Relaxed structures: Pnma Ni2Si(101) on Pmmn Cu3Sn(021)

3 cells of Ni2Si(101) on 2 of Cu3Sn(021), with [10-1] along [100]; the film is strained by +0.2% and −1.1% in the plane and +0.6% along its normal. The learned potential PET-MAD placed the film on the substrate, for up to three pairs of terminations. DFT then relaxed up to 6 Å on each side of the interface, with the rest of the substrate held and the rest of the film rigid, and the same atoms of each slab alone.

The interface (60 Cu, 72 Ni, 36 Si and 20 Sn atoms), relaxed in r2SCAN+rVV10:
188
Lattice="8.5639 0 0 0 10.9685 0 0 0 35.84" pbc="T T F"
Sn 4.277 4.821 6.667
Sn 8.559 4.821 6.667
Cu 4.276 10.464 6.928
Cu 8.558 10.464 6.928
Cu 4.279 2.135 7.005
Cu 8.561 2.135 7.005
Cu 4.279 7.544 7.011
Cu 8.561 7.544 7.011
Sn 2.136 9 7.231
Sn 6.418 9 7.231
Cu 2.138 0.818 7.509
Cu 6.42 0.818 7.509
Cu 2.138 6.271 7.528
Cu 6.42 6.271 7.528
Cu 2.138 3.381 7.561
Cu 6.42 3.381 7.561
Cu 4.28 6.272 9.095
Cu 8.562 6.272 9.095
Sn 4.279 0.732 9.206
Sn 8.562 0.732 9.206
Cu 4.28 3.497 9.174
Cu 8.562 3.497 9.174
Cu 4.279 8.935 9.16
Cu 8.561 8.935 9.16
Cu 2.139 7.656 9.771
Cu 6.421 7.656 9.771
Cu 2.139 2.19 9.89
Cu 6.42 2.19 9.89
Sn 2.141 4.888 9.852
Sn 6.423 4.888 9.852
Cu 2.139 10.164 9.89
Cu 6.421 10.164 9.89
Cu 4.281 2.236 11.415
Cu 8.563 2.236 11.415
Cu 0 4.801 11.48
Cu 4.282 4.801 11.48
Sn 0 7.549 11.461
Sn 4.282 7.549 11.461
Cu 0 10.272 11.456
Cu 4.282 10.272 11.456
Sn 2.137 0.754 12.187
Sn 6.431 0.753 12.192
Cu 2.131 3.508 12.216
Cu 6.432 3.525 12.223
Cu 2.132 9 12.156
Cu 6.42 8.98 12.195
Cu 2.132 6.07 12.262
Cu 6.429 6.101 12.307
Cu 4.289 6.078 13.742
Cu 8.536 9.015 13.716
Cu 4.287 9.126 13.662
Cu 0.01 0.674 13.848
Cu 4.278 0.707 13.839
Cu 8.552 6.147 13.824
Sn 4.285 3.401 13.867
Sn 8.562 3.424 13.913
Cu 2.147 4.891 14.537
Sn 2.235 7.601 14.473
Cu 2.151 10.302 14.462
Cu 6.41 10.324 14.485
Cu 6.445 4.925 14.575
Sn 6.312 7.61 14.641
Cu 2.131 1.904 14.7
Cu 6.449 1.863 14.718
Cu 0.031 7.549 15.985
Cu 4.304 5.019 16.081
Sn 0.005 10.163 16.094
Sn 4.316 10.245 16.153
Cu 4.22 1.977 16.296
Cu 0.065 5.123 16.254
Cu 0.015 1.858 16.418
Cu 4.47 7.501 16.686
Cu 2.095 0.534 16.828
Sn 2.02 3.518 16.843
Sn 6.444 3.477 16.785
Cu 2.198 6.321 16.776
Cu 6.394 0.665 16.938
Cu 2.251 8.796 16.86
Cu 6.559 6.219 17.005
Cu 6.595 8.874 17.293
Ni 8.415 0.035 18.424
Ni 8.399 3.625 18.383
Si 4.533 5.55 18.415
Ni 8.463 7.289 18.365
Si 4.793 1.767 18.694
Si 4.603 9.07 18.721
Ni 1.483 1.844 18.847
Ni 3.235 7.33 18.846
Ni 3.392 10.943 18.81
Ni 3.489 3.606 18.852
Ni 1.445 5.41 18.881
Ni 1.404 9.174 18.988
Ni 5.893 7.248 19.204
Ni 5.947 10.854 19.241
Ni 5.928 3.735 19.275
Si 7.517 1.824 19.371
Si 7.588 5.49 19.366
Si 7.649 9.11 19.475
Si 1.55 0.04 20.233
Si 1.578 3.626 20.238
Si 1.477 7.278 20.233
Ni 3.306 5.469 20.537
Ni 3.297 1.794 20.567
Ni 3.264 9.136 20.623
Ni 7.832 0.022 20.895
Ni 7.846 3.639 20.881
Ni 7.812 7.28 20.898
Ni 5.879 1.815 20.961
Ni 5.916 5.493 20.985
Ni 5.893 9.097 20.975
Si 4.541 3.654 21.191
Si 4.526 7.292 21.168
Si 4.55 10.943 21.179
Ni 0.933 1.831 21.497
Ni 0.923 5.455 21.481
Ni 0.894 9.142 21.487
Ni 2.565 3.647 22.33
Ni 2.547 7.296 22.309
Ni 2.561 10.958 22.326
Si 7.496 1.822 22.599
Si 7.505 5.471 22.617
Si 7.493 9.131 22.622
Ni 6.153 3.649 22.824
Ni 6.142 7.301 22.828
Ni 6.149 10.956 22.826
Ni 4.217 1.815 22.908
Ni 4.21 5.473 22.901
Ni 4.212 9.123 22.919
Ni 0.181 3.646 23.257
Ni 0.18 7.304 23.254
Ni 0.178 10.965 23.255
Si 1.926 1.817 23.546
Si 1.918 5.476 23.538
Si 1.918 9.128 23.532
Si 4.388 3.639 24.31
Si 4.388 7.296 24.31
Si 4.388 10.952 24.31
Ni 6.096 1.816 24.573
Ni 6.096 5.472 24.573
Ni 6.096 9.128 24.573
Ni 2.056 3.646 24.925
Ni 2.056 7.302 24.925
Ni 2.056 10.959 24.925
Ni 0.155 1.823 25.002
Ni 0.155 5.479 25.002
Ni 0.155 9.135 25.002
Si 7.354 3.647 25.182
Si 7.354 7.303 25.182
Si 7.354 10.96 25.182
Ni 3.725 1.814 25.503
Ni 3.725 5.47 25.503
Ni 3.725 9.126 25.503
Ni 5.403 3.644 26.35
Ni 5.403 7.3 26.35
Ni 5.403 10.956 26.35
Si 1.733 1.815 26.711
Si 1.733 5.471 26.711
Si 1.733 9.127 26.711
Ni 0.371 3.644 26.843
Ni 0.371 7.3 26.843
Ni 0.371 10.956 26.843
Ni 7.066 1.816 26.894
Ni 7.066 5.473 26.894
Ni 7.066 9.129 26.894
Ni 3.055 3.643 27.155
Ni 3.055 7.299 27.155
Ni 3.055 10.955 27.155
Si 4.74 1.815 27.618
Si 4.74 5.471 27.618
Si 4.74 9.127 27.618
Si 7.318 3.643 28.524
Si 7.318 7.299 28.524
Si 7.318 10.955 28.524
Ni 0.296 1.816 28.629
Ni 0.296 5.472 28.629
Ni 0.296 9.128 28.629
Ni 2.84 1.815 28.886
Ni 2.84 5.471 28.886
Ni 2.84 9.127 28.886
Ni 4.703 3.643 28.959
Ni 4.703 7.299 28.959
Ni 4.703 10.956 28.959
Si 1.591 3.643 29.052
Si 1.591 7.299 29.052
Si 1.591 10.955 29.052
Ni 6.317 1.815 29.267
Ni 6.317 5.471 29.267
Ni 6.317 9.127 29.267

The strained slab of Pnma Ni2Si(101) alone (72 Ni and 36 Si atoms), relaxed in r2SCAN+rVV10:
108
Lattice="8.5639 0 0 0 10.9685 0 0 0 24" pbc="T T F"
Ni 8.478 3.651 6.597
Ni 8.477 7.308 6.597
Ni 8.477 10.963 6.597
Si 4.647 1.823 6.791
Si 4.646 5.479 6.791
Si 4.647 9.135 6.791
Ni 1.518 1.823 6.939
Ni 1.518 5.479 6.939
Ni 1.519 9.136 6.938
Ni 3.394 3.651 6.975
Ni 3.394 7.307 6.976
Ni 3.394 10.963 6.976
Si 7.491 1.823 7.331
Ni 5.904 3.651 7.275
Si 7.493 5.479 7.333
Ni 5.904 7.306 7.275
Si 7.489 9.135 7.33
Ni 5.904 10.963 7.276
Si 1.482 3.651 8.267
Si 1.482 7.308 8.267
Si 1.482 10.963 8.267
Ni 3.222 1.823 8.7
Ni 3.222 5.479 8.7
Ni 3.222 9.135 8.7
Ni 5.859 1.823 9.018
Ni 7.747 3.651 8.978
Ni 5.859 5.479 9.018
Ni 7.747 7.308 8.979
Ni 5.858 9.135 9.018
Ni 7.747 10.963 8.979
Si 4.501 3.651 9.232
Si 4.501 7.306 9.232
Si 4.502 10.963 9.232
Ni 0.864 1.823 9.558
Ni 0.863 5.48 9.558
Ni 0.864 9.136 9.559
Ni 2.504 3.651 10.391
Ni 2.504 7.307 10.391
Ni 2.505 10.963 10.391
Si 7.443 1.824 10.662
Si 7.443 5.48 10.662
Si 7.443 9.136 10.662
Ni 6.086 3.651 10.901
Ni 6.086 7.307 10.902
Ni 6.086 10.963 10.902
Ni 4.166 1.82 10.993
Ni 4.166 5.476 10.993
Ni 4.166 9.132 10.993
Ni 0.119 3.654 11.335
Ni 0.119 7.31 11.335
Ni 0.119 10.966 11.335
Si 1.864 1.824 11.604
Si 1.864 5.48 11.604
Si 1.865 9.136 11.604
Si 4.339 3.646 12.389
Si 4.339 7.302 12.389
Si 4.339 10.958 12.389
Ni 6.047 1.823 12.652
Ni 6.047 5.479 12.652
Ni 6.047 9.135 12.652
Ni 2.008 3.653 13.004
Ni 2.008 7.309 13.004
Ni 2.008 10.965 13.004
Ni 0.107 1.829 13.081
Ni 0.107 5.486 13.081
Ni 0.107 9.142 13.081
Si 7.306 3.654 13.261
Si 7.306 7.31 13.261
Si 7.306 10.966 13.261
Ni 3.677 1.82 13.582
Ni 3.677 5.477 13.582
Ni 3.677 9.133 13.582
Ni 5.355 3.65 14.429
Ni 5.355 7.306 14.429
Ni 5.355 10.962 14.429
Si 1.685 1.822 14.79
Si 1.685 5.478 14.79
Si 1.685 9.134 14.79
Ni 0.323 3.65 14.922
Ni 0.323 7.307 14.922
Ni 0.323 10.963 14.922
Ni 7.018 1.823 14.972
Ni 7.018 5.479 14.972
Ni 7.018 9.135 14.972
Ni 3.007 3.65 15.234
Ni 3.007 7.306 15.234
Ni 3.007 10.962 15.234
Si 4.692 1.822 15.697
Si 4.692 5.478 15.697
Si 4.692 9.134 15.697
Si 7.27 3.649 16.603
Si 7.27 7.306 16.603
Si 7.27 10.962 16.603
Ni 0.248 1.822 16.708
Ni 0.248 5.478 16.708
Ni 0.248 9.134 16.708
Ni 2.791 1.822 16.965
Ni 4.655 3.65 17.037
Ni 2.791 5.478 16.965
Ni 4.655 7.306 17.037
Ni 2.791 9.134 16.965
Ni 4.655 10.962 17.037
Si 1.543 3.65 17.131
Si 1.543 7.306 17.131
Si 1.543 10.962 17.131
Ni 6.269 1.821 17.346
Ni 6.269 5.477 17.346
Ni 6.269 9.134 17.346

The interface (60 Cu, 72 Ni, 36 Si and 20 Sn atoms), relaxed in r2SCAN+rVV10:
188
Lattice="8.5639 0 0 0 10.9685 0 0 0 35.84" pbc="T T F"
Sn 4.277 4.821 6.541
Sn 8.559 4.821 6.541
Cu 4.276 10.464 6.803
Cu 8.558 10.464 6.803
Cu 4.279 2.135 6.88
Cu 8.561 2.135 6.88
Cu 4.279 7.544 6.886
Cu 8.561 7.544 6.886
Sn 2.136 9 7.105
Sn 6.418 9 7.105
Cu 2.138 0.818 7.384
Cu 6.42 0.818 7.384
Cu 2.138 3.381 7.436
Cu 6.42 3.381 7.436
Cu 2.138 6.271 7.402
Cu 6.42 6.271 7.402
Cu 4.28 3.497 9.049
Cu 8.562 3.497 9.049
Cu 4.28 6.272 8.97
Cu 8.562 6.272 8.97
Cu 4.279 8.935 9.035
Cu 8.561 8.935 9.035
Sn 4.279 0.732 9.08
Sn 8.562 0.732 9.08
Cu 2.139 7.656 9.645
Cu 6.421 7.656 9.645
Sn 2.141 4.888 9.727
Sn 6.423 4.888 9.727
Cu 2.139 2.19 9.764
Cu 6.42 2.19 9.764
Cu 2.139 10.164 9.765
Cu 6.421 10.164 9.765
Cu 4.281 2.236 11.289
Cu 8.563 2.236 11.289
Sn 0 7.549 11.336
Sn 4.282 7.549 11.336
Cu 0 10.272 11.331
Cu 4.282 10.272 11.331
Cu 0 4.801 11.354
Cu 4.282 4.801 11.354
Sn 2.131 0.743 12.035
Sn 6.428 0.752 12.026
Cu 6.428 8.993 12.04
Cu 2.133 3.495 12.06
Cu 6.419 3.524 12.069
Cu 6.428 6.131 12.124
Cu 2.139 8.978 12.073
Cu 2.13 6.045 12.205
Cu 4.267 0.707 13.648
Cu 4.263 9.043 13.613
Cu 8.562 0.66 13.689
Sn 4.265 3.481 13.708
Sn 8.544 3.469 13.712
Cu 8.551 6.138 13.738
Cu 4.268 6.17 13.726
Cu 0.031 9.077 13.651
Cu 6.403 4.958 14.309
Cu 6.455 10.334 14.338
Cu 2.128 10.366 14.312
Cu 2.117 2.076 14.448
Sn 2.103 7.501 14.434
Sn 6.444 7.675 14.404
Cu 6.369 1.866 14.466
Cu 2.113 4.824 14.587
Cu 8.463 1.838 15.921
Sn 4.332 10.365 15.967
Cu 4.202 2.164 16.08
Cu 4.21 4.955 16.092
Cu 4.26 7.525 16.055
Cu 0.111 5.232 16.233
Cu 8.559 7.639 16.257
Sn 8.467 10.259 16.26
Cu 2.086 0.678 16.474
Sn 6.542 3.541 16.466
Cu 6.428 6.195 16.548
Cu 2.123 9.067 16.464
Cu 6.37 0.816 16.795
Sn 1.727 3.315 16.925
Cu 6.364 8.722 16.926
Cu 2.126 6.606 17.069
Si 3.478 1.323 18.239
Si 3.469 5.028 18.313
Si 3.437 8.534 18.25
Ni 5.043 3.138 18.427
Ni 5.043 6.849 18.413
Ni 5.085 10.401 18.459
Ni 7.73 6.83 18.576
Ni 1.104 1.335 18.706
Ni 7.699 3.137 18.698
Ni 1.113 5.006 18.742
Ni 1.095 8.572 18.691
Ni 7.639 10.434 18.68
Si 6.407 5.023 19
Si 6.368 1.311 19.127
Si 6.383 8.598 19.212
Ni 2.784 10.432 19.331
Ni 2.794 3.163 19.443
Ni 2.798 6.793 19.543
Si 0.75 10.453 20.216
Ni 4.425 1.316 20.285
Si 0.74 3.149 20.32
Ni 4.497 4.971 20.318
Si 0.707 6.797 20.281
Ni 4.42 8.621 20.311
Ni 8.016 1.307 20.636
Ni 7.984 4.968 20.623
Ni 6.131 6.801 20.749
Ni 8.041 8.64 20.668
Ni 6.11 3.132 20.767
Ni 6.07 10.457 20.808
Ni 1.998 1.298 21.16
Ni 2 4.97 21.194
Ni 1.995 8.649 21.167
Si 3.719 10.459 21.414
Si 3.801 3.141 21.476
Si 3.841 6.795 21.524
Si 6.314 1.319 22.188
Si 6.307 4.967 22.183
Si 6.31 8.625 22.188
Ni 8.051 3.146 22.392
Ni 8.051 6.789 22.391
Ni 8.056 10.465 22.385
Ni 3.99 1.298 22.834
Ni 3.987 8.657 22.845
Ni 2.065 3.134 22.922
Ni 3.986 4.957 22.857
Ni 2.067 6.807 22.925
Ni 2.063 10.458 22.934
Si 0.684 1.315 23.105
Si 0.688 4.971 23.116
Si 0.681 8.63 23.103
Ni 5.642 3.139 23.398
Ni 5.637 6.801 23.39
Ni 5.649 10.457 23.409
Ni 7.27 1.317 24.277
Ni 7.27 4.973 24.277
Ni 7.27 8.629 24.277
Si 3.646 3.141 24.587
Si 3.646 6.797 24.587
Si 3.646 10.453 24.587
Ni 2.288 1.314 24.748
Ni 2.288 4.97 24.748
Ni 2.288 8.626 24.748
Ni 0.363 3.141 24.784
Ni 0.363 6.798 24.784
Ni 0.363 10.454 24.784
Ni 4.879 1.313 25.203
Ni 4.879 4.969 25.203
Ni 4.879 8.625 25.203
Si 6.625 3.144 25.484
Si 6.625 6.8 25.484
Si 6.625 10.456 25.484
Si 0.48 1.313 26.165
Si 0.48 4.969 26.165
Si 0.48 8.625 26.165
Ni 2.224 3.14 26.469
Ni 2.224 6.796 26.469
Ni 2.224 10.452 26.469
Ni 6.731 1.316 26.863
Ni 6.731 4.972 26.863
Ni 6.731 8.628 26.863
Ni 4.882 3.14 26.969
Ni 4.882 6.796 26.969
Ni 4.882 10.452 26.969
Si 3.538 1.312 27.288
Ni 8.365 3.143 27.338
Si 3.538 4.968 27.288
Ni 8.365 6.799 27.338
Si 3.538 8.624 27.288
Ni 8.365 10.455 27.338
Ni 1.496 1.313 28.221
Ni 1.496 4.969 28.221
Ni 1.496 8.625 28.221
Si 6.461 3.14 28.743
Si 6.461 6.796 28.743
Si 6.461 10.452 28.743
Ni 5.181 1.312 28.807
Ni 3.163 3.143 28.769
Ni 5.181 4.968 28.807
Ni 3.163 6.799 28.769
Ni 5.181 8.624 28.807
Ni 3.163 10.455 28.769
Ni 7.82 1.312 29.101
Ni 7.82 4.968 29.101
Ni 7.82 8.625 29.101
Si 0.879 3.141 29.386
Si 0.879 6.797 29.386
Si 0.879 10.453 29.386

The strained slab of Pnma Ni2Si(101) alone (72 Ni and 36 Si atoms), relaxed in r2SCAN+rVV10:
108
Lattice="8.5639 0 0 0 10.9685 0 0 0 25.6" pbc="T T F"
Si 3.351 1.332 7.244
Si 3.351 4.988 7.244
Si 3.351 8.645 7.244
Ni 4.969 3.16 7.466
Ni 4.969 6.817 7.466
Ni 4.969 10.473 7.466
Si 6.312 1.332 7.747
Ni 7.577 3.16 7.736
Si 6.312 4.989 7.748
Ni 7.577 6.817 7.736
Si 6.312 8.645 7.748
Ni 7.577 10.473 7.736
Ni 1.112 1.332 7.81
Ni 1.112 4.988 7.81
Ni 1.112 8.645 7.81
Ni 2.754 3.16 8.418
Ni 2.754 6.817 8.418
Ni 2.754 10.473 8.418
Si 0.668 3.16 9.229
Si 0.668 6.816 9.229
Si 0.668 10.473 9.229
Ni 4.439 1.332 9.271
Ni 4.439 4.989 9.271
Ni 4.439 8.645 9.271
Ni 7.857 1.332 9.53
Ni 7.857 4.988 9.53
Ni 7.857 8.645 9.53
Ni 6.043 3.161 9.749
Ni 6.043 6.817 9.749
Ni 6.043 10.473 9.749
Ni 1.967 1.332 10.177
Ni 1.967 4.988 10.177
Ni 1.967 8.644 10.177
Si 3.748 3.16 10.443
Si 3.747 6.816 10.443
Si 3.748 10.473 10.443
Si 6.257 1.333 11.147
Si 6.257 4.989 11.147
Si 6.257 8.645 11.147
Ni 8.025 3.16 11.323
Ni 8.024 6.816 11.323
Ni 8.024 10.473 11.323
Ni 3.95 1.332 11.826
Ni 3.95 4.988 11.826
Ni 3.95 8.645 11.826
Ni 2.021 3.16 11.904
Ni 2.021 6.816 11.904
Ni 2.021 10.472 11.904
Si 0.637 1.332 12.082
Si 0.637 4.988 12.082
Si 0.637 8.644 12.082
Ni 5.609 3.161 12.368
Ni 5.609 6.817 12.368
Ni 5.609 10.473 12.368
Ni 7.223 1.335 13.242
Ni 7.223 4.991 13.242
Ni 7.223 8.647 13.242
Si 3.599 3.159 13.552
Si 3.599 6.815 13.552
Si 3.599 10.471 13.552
Ni 2.242 1.331 13.713
Ni 0.317 3.159 13.749
Ni 2.242 4.987 13.713
Ni 0.317 6.815 13.749
Ni 2.242 8.643 13.713
Ni 0.317 10.471 13.749
Ni 4.832 1.331 14.168
Ni 4.832 4.987 14.168
Ni 4.832 8.643 14.168
Si 6.578 3.161 14.449
Si 6.578 6.818 14.449
Si 6.578 10.474 14.449
Si 0.433 1.331 15.13
Si 0.433 4.987 15.13
Si 0.433 8.643 15.13
Ni 2.178 3.158 15.434
Ni 2.178 6.814 15.434
Ni 2.178 10.47 15.434
Ni 6.684 1.333 15.828
Ni 6.684 4.989 15.828
Ni 6.684 8.645 15.828
Ni 4.836 3.158 15.935
Ni 4.836 6.814 15.935
Ni 4.836 10.47 15.935
Si 3.491 1.33 16.253
Ni 8.319 3.16 16.303
Si 3.491 4.986 16.253
Ni 8.319 6.816 16.303
Si 3.491 8.642 16.253
Ni 8.319 10.472 16.303
Ni 1.45 1.331 17.186
Ni 1.45 4.987 17.186
Ni 1.45 8.643 17.186
Ni 3.116 3.16 17.734
Si 6.414 3.157 17.709
Ni 3.116 6.816 17.734
Si 6.414 6.813 17.709
Ni 3.116 10.472 17.734
Si 6.414 10.469 17.709
Ni 5.134 1.329 17.773
Ni 5.134 4.985 17.773
Ni 5.134 8.641 17.773
Ni 7.773 1.33 18.067
Ni 7.773 4.986 18.067
Ni 7.773 8.642 18.067
Si 0.833 3.158 18.351
Si 0.833 6.814 18.351
Si 0.833 10.47 18.351

The interface (60 Cu, 72 Ni, 36 Si and 20 Sn atoms), relaxed in r2SCAN+rVV10:
188
Lattice="8.5639 0 0 0 10.9685 0 0 0 38.4" pbc="T T F"
Sn 4.277 4.821 7.641
Sn 8.559 4.821 7.641
Cu 4.276 10.464 7.902
Cu 8.558 10.464 7.902
Cu 4.279 2.135 7.979
Cu 8.561 2.135 7.979
Cu 4.279 7.544 7.986
Cu 8.561 7.544 7.986
Sn 2.136 9 8.205
Sn 6.418 9 8.205
Cu 2.138 0.818 8.484
Cu 6.42 0.818 8.484
Cu 2.138 3.381 8.536
Cu 6.42 3.381 8.536
Cu 2.138 6.271 8.502
Cu 6.42 6.271 8.502
Cu 4.28 3.497 10.149
Cu 8.562 3.497 10.149
Cu 4.28 6.272 10.07
Cu 8.562 6.272 10.07
Cu 4.279 8.935 10.134
Cu 8.561 8.935 10.134
Sn 4.279 0.732 10.18
Sn 8.562 0.732 10.18
Cu 2.139 7.656 10.745
Cu 6.421 7.656 10.745
Sn 2.141 4.888 10.827
Sn 6.423 4.888 10.827
Cu 2.139 2.19 10.864
Cu 6.42 2.19 10.864
Cu 2.139 10.164 10.864
Cu 6.421 10.164 10.864
Cu 4.281 2.236 12.389
Cu 8.563 2.236 12.389
Sn 0 7.549 12.435
Sn 4.282 7.549 12.435
Cu 0 10.272 12.431
Cu 4.282 10.272 12.431
Cu 0 4.801 12.454
Cu 4.282 4.801 12.454
Sn 6.399 0.738 13.133
Cu 6.42 8.985 13.145
Sn 2.157 0.726 13.176
Cu 2.135 3.53 13.177
Cu 6.398 3.516 13.174
Cu 6.436 6.115 13.236
Cu 2.141 8.973 13.209
Cu 2.115 6.138 13.279
Cu 8.54 0.688 14.712
Cu 4.258 6.166 14.701
Cu 0.018 9.034 14.697
Cu 4.268 9.086 14.71
Cu 4.279 0.664 14.849
Sn 4.232 3.436 14.842
Sn 8.544 3.465 14.793
Cu 8.562 6.216 14.858
Cu 6.384 10.312 15.447
Cu 6.39 1.974 15.544
Cu 2.123 4.94 15.521
Cu 6.368 4.916 15.461
Sn 6.378 7.636 15.524
Cu 2.09 1.88 15.631
Cu 2.212 10.301 15.584
Sn 2.219 7.611 15.696
Sn 0.009 10.443 17.04
Cu 8.428 4.811 17.087
Cu 4.22 5.418 17.083
Cu 4.218 1.709 17.183
Cu 8.43 2.19 17.171
Cu 0.037 7.383 17.377
Sn 4.328 10.022 17.387
Cu 6.362 0.715 17.668
Sn 2.349 3.464 17.717
Sn 5.934 3.535 17.744
Cu 6.387 6.282 17.714
Cu 2.114 0.715 17.88
Cu 2.028 6.083 17.913
Cu 6.679 8.899 17.865
Cu 2.063 8.91 18.096
Cu 3.982 7.277 18.921
Si 0.114 5.508 19.341
Si 0.296 1.685 19.46
Si 0.088 9.014 19.479
Ni 7.589 3.556 19.575
Ni 7.435 10.86 19.647
Ni 5.233 1.758 19.691
Ni 5.319 5.332 19.689
Ni 7.342 7.27 19.689
Ni 5.323 9.165 19.77
Si 2.97 1.697 20.028
Ni 1.458 7.272 20.007
Ni 1.456 10.775 20.045
Ni 1.468 3.644 20.062
Si 3.061 5.398 20.143
Si 3.109 9.109 20.294
Si 5.704 3.552 21.029
Si 5.548 7.226 21.028
Si 5.631 10.958 21.075
Ni 7.321 1.756 21.298
Ni 7.312 5.392 21.303
Ni 7.275 9.08 21.406
Ni 3.392 3.536 21.57
Ni 3.341 0.002 21.651
Ni 1.365 1.755 21.724
Ni 1.365 5.435 21.735
Ni 3.305 7.219 21.663
Ni 1.346 9.053 21.784
Si 8.549 7.236 21.926
Si 0.011 3.588 21.957
Si 0.005 10.899 21.954
Ni 4.953 5.387 22.247
Ni 4.992 1.782 22.306
Ni 4.914 9.086 22.255
Ni 6.623 3.595 23.131
Ni 6.593 7.241 23.098
Ni 6.618 10.911 23.139
Si 2.975 1.768 23.368
Si 2.973 5.414 23.369
Si 2.964 9.074 23.41
Ni 1.639 3.593 23.576
Ni 1.606 7.237 23.587
Ni 1.624 10.903 23.591
Ni 8.273 1.769 23.669
Ni 8.256 5.423 23.67
Ni 8.246 9.071 23.702
Ni 4.224 3.597 24.017
Ni 4.223 7.245 24.02
Ni 4.227 10.909 24.022
Si 5.985 1.771 24.343
Si 5.957 5.425 24.311
Si 5.954 9.073 24.305
Si 8.408 3.593 25.071
Si 8.408 7.249 25.071
Si 8.408 10.905 25.071
Ni 1.572 1.746 25.347
Ni 1.572 5.403 25.347
Ni 1.572 9.059 25.347
Ni 6.097 3.599 25.709
Ni 6.097 7.255 25.709
Ni 6.097 10.911 25.709
Ni 4.205 1.77 25.775
Ni 4.205 5.426 25.775
Ni 4.205 9.082 25.775
Si 2.831 3.587 25.93
Si 2.831 7.243 25.93
Si 2.831 10.899 25.93
Ni 7.772 1.765 26.309
Ni 7.772 5.421 26.309
Ni 7.772 9.078 26.309
Ni 0.861 3.588 27.126
Ni 0.861 7.244 27.126
Ni 0.861 10.9 27.126
Si 5.766 1.763 27.492
Si 5.766 5.419 27.492
Si 5.766 9.075 27.492
Ni 2.527 1.76 27.611
Ni 4.388 3.591 27.64
Ni 2.527 5.417 27.611
Ni 4.388 7.247 27.64
Ni 2.527 9.073 27.611
Ni 4.388 10.903 27.64
Ni 7.075 3.59 27.974
Ni 7.075 7.246 27.974
Ni 7.075 10.902 27.974
Si 0.247 1.761 28.449
Si 0.247 5.417 28.449
Si 0.247 9.073 28.449
Si 2.451 3.589 29.004
Si 2.451 7.245 29.004
Si 2.451 10.901 29.004
Ni 4.313 1.762 29.401
Ni 4.313 5.418 29.401
Ni 4.313 9.075 29.401
Ni 6.889 1.762 29.67
Ni 6.889 5.418 29.67
Ni 6.889 9.074 29.67
Ni 0.195 3.59 29.787
Ni 0.195 7.246 29.787
Ni 0.195 10.902 29.787
Si 5.627 3.59 29.895
Si 5.627 7.246 29.895
Si 5.627 10.902 29.895
Ni 1.899 1.761 30.183
Ni 1.899 5.418 30.183
Ni 1.899 9.074 30.183
Ni 3.576 3.588 30.852
Ni 3.576 7.244 30.852
Ni 3.576 10.9 30.852

The strained slab of Pnma Ni2Si(101) alone (72 Ni and 36 Si atoms), relaxed in r2SCAN+rVV10:
108
Lattice="8.5639 0 0 0 10.9685 0 0 0 25.6" pbc="T T F"
Si 0.099 1.784 7.057
Si 0.1 5.444 7.057
Si 0.095 9.099 7.055
Ni 7.391 3.614 7.265
Ni 7.39 7.271 7.265
Ni 7.389 10.926 7.265
Ni 5.037 1.789 7.46
Ni 5.03 5.441 7.464
Ni 5.051 9.098 7.453
Si 2.822 1.786 7.595
Ni 1.336 3.613 7.556
Si 2.816 5.442 7.589
Ni 1.337 7.275 7.556
Si 2.835 9.098 7.605
Ni 1.338 10.924 7.557
Si 5.562 3.616 8.649
Si 5.56 7.269 8.646
Si 5.558 10.928 8.645
Ni 7.154 1.786 8.922
Ni 7.153 5.442 8.921
Ni 7.155 9.098 8.924
Ni 3.278 3.618 9.085
Ni 3.275 7.261 9.091
Ni 3.273 10.932 9.094
Ni 1.245 1.785 9.294
Ni 1.244 5.442 9.294
Ni 1.247 9.098 9.294
Si 8.456 3.614 9.486
Si 8.457 7.27 9.486
Si 8.457 10.926 9.486
Ni 4.869 9.099 9.95
Ni 4.872 1.788 9.956
Ni 4.874 5.443 9.96
Ni 6.532 3.616 10.732
Ni 6.531 7.273 10.73
Ni 6.53 10.928 10.729
Si 2.853 1.785 10.899
Si 2.853 5.44 10.898
Si 2.854 9.096 10.9
Ni 1.518 3.61 11.132
Ni 1.517 7.266 11.133
Ni 1.517 10.922 11.133
Ni 8.187 1.787 11.249
Ni 8.187 5.444 11.248
Ni 8.187 9.1 11.249
Ni 4.102 3.615 11.602
Ni 4.102 7.272 11.602
Ni 4.102 10.927 11.601
Si 5.907 1.789 11.94
Si 5.909 5.446 11.941
Si 5.904 9.102 11.936
Si 8.313 3.615 12.649
Si 8.313 7.271 12.649
Si 8.313 10.927 12.649
Ni 1.478 1.768 12.926
Ni 1.478 5.425 12.926
Ni 1.478 9.081 12.926
Ni 6.003 3.621 13.287
Ni 6.003 7.277 13.287
Ni 6.003 10.933 13.287
Ni 4.111 1.792 13.353
Ni 4.111 5.448 13.353
Ni 4.111 9.104 13.353
Si 2.736 3.609 13.508
Si 2.736 7.266 13.508
Si 2.736 10.922 13.508
Ni 7.677 1.787 13.888
Ni 7.677 5.443 13.888
Ni 7.677 9.1 13.888
Ni 0.766 3.61 14.704
Ni 0.766 7.266 14.704
Ni 0.766 10.922 14.704
Si 5.672 1.785 15.071
Si 5.672 5.441 15.071
Si 5.672 9.097 15.071
Ni 2.433 1.782 15.189
Ni 4.293 3.613 15.219
Ni 2.433 5.439 15.189
Ni 4.293 7.269 15.219
Ni 2.433 9.095 15.189
Ni 4.293 10.925 15.219
Ni 6.981 3.612 15.553
Ni 6.981 7.268 15.553
Ni 6.981 10.925 15.553
Si 0.153 1.783 16.028
Si 0.153 5.439 16.028
Si 0.153 9.096 16.028
Si 2.356 3.611 16.583
Si 2.356 7.267 16.583
Si 2.356 10.923 16.583
Ni 4.219 1.784 16.98
Ni 4.219 5.441 16.98
Ni 4.219 9.097 16.98
Ni 6.795 1.784 17.249
Ni 6.795 5.44 17.249
Ni 6.795 9.096 17.249
Ni 0.101 3.612 17.366
Ni 0.101 7.268 17.366
Ni 0.101 10.924 17.366
Si 5.533 3.612 17.474
Si 5.533 7.268 17.474
Si 5.533 10.925 17.474
Ni 1.804 1.783 17.761
Ni 1.804 5.44 17.761
Ni 1.804 9.096 17.761
Ni 3.481 3.61 18.431
Ni 3.481 7.266 18.431
Ni 3.481 10.922 18.431
